Relaxed crystal structures

Hf2MoSi2 (P4/mbm), relaxed in r2SCAN:
{"group": "P4/mbm", "cell": {"a": 6.656, "c": 3.745}, "sites": [["Hf", "4g", 0.1746, 0.6746, 0], ["Mo", "2b", 0, 0, 0.5], ["Si", "4h", 0.3726, 0.8726, 0.5]]}

Hf2ReB2 (P4/mbm), relaxed in r2SCAN:
{"group": "P4/mbm", "cell": {"a": 6.198, "c": 3.377}, "sites": [["Hf", "4g", 0.1826, 0.6826, 0], ["Re", "2b", 0, 0, 0.5], ["B", "4h", 0.394, 0.894, 0.5]]}

Hf3Si2 (P4/mbm), relaxed in PBEsol:
{"group": "P4/mbm", "cell": {"a": 6.976, "c": 3.61}, "sites": [["Hf", "2a", 0, 0, 0], ["Hf", "4h", 0.1738, 0.6738, 0.5], ["Si", "4g", 0.3762, 0.8762, 0]]}

Hf2Be2Ga (P4/mbm), relaxed in r2SCAN:
{"group": "P4/mbm", "cell": {"a": 6.171, "c": 3.902}, "sites": [["Hf", "4g", 0.1692, 0.6692, 0], ["Be", "4h", 0.3764, 0.8764, 0.5], ["Ga", "2b", 0, 0, 0.5]]}

Hf2Be2In (P4/mbm), relaxed in r2SCAN:
{"group": "P4/mbm", "cell": {"a": 6.389, "c": 3.946}, "sites": [["Hf", "4g", 0.1664, 0.6664, 0], ["Be", "4h", 0.381, 0.881, 0.5], ["In", "2b", 0, 0, 0.5]]}

Hf2Be2Tl (P4/mbm), relaxed in r2SCAN:
{"group": "P4/mbm", "cell": {"a": 6.385, "c": 3.973}, "sites": [["Hf", "4g", 0.1652, 0.6652, 0], ["Be", "4h", 0.3816, 0.8816, 0.5], ["Tl", "2b", 0, 0, 0.5]]}

Hf2TcSi2 (P4/mbm), relaxed in r2SCAN:
{"group": "P4/mbm", "cell": {"a": 6.471, "c": 3.893}, "sites": [["Hf", "4g", 0.173, 0.673, 0], ["Tc", "2b", 0, 0, 0.5], ["Si", "4h", 0.3688, 0.8688, 0.5]]}

Hf2InGa2 (P4/mbm), relaxed in r2SCAN:
{"group": "P4/mbm", "cell": {"a": 6.893, "c": 3.958}, "sites": [["Hf", "4g", 0.1764, 0.6764, 0], ["Ga", "4h", 0.376, 0.876, 0.5], ["In", "2b", 0, 0, 0.5]]}

Hf2NbSi2 (P4/mbm), relaxed in r2SCAN:
{"group": "P4/mbm", "cell": {"a": 6.818, "c": 3.707}, "sites": [["Hf", "4g", 0.1755, 0.6755, 0], ["Nb", "2b", 0, 0, 0.5], ["Si", "4h", 0.3752, 0.8752, 0.5]]}

Hf2TiSi2 (P4/mbm), relaxed in r2SCAN:
{"group": "P4/mbm", "cell": {"a": 6.801, "c": 3.711}, "sites": [["Hf", "4g", 0.1738, 0.6738, 0], ["Ti", "2b", 0, 0, 0.5], ["Si", "4h", 0.3738, 0.8738, 0.5]]}

Hf2ZrSi2 (P4/mbm), relaxed in r2SCAN:
{"group": "P4/mbm", "cell": {"a": 7.053, "c": 3.657}, "sites": [["Hf", "4g", 0.1737, 0.6737, 0], ["Zr", "2b", 0, 0, 0.5], ["Si", "4h", 0.3775, 0.8775, 0.5]]}
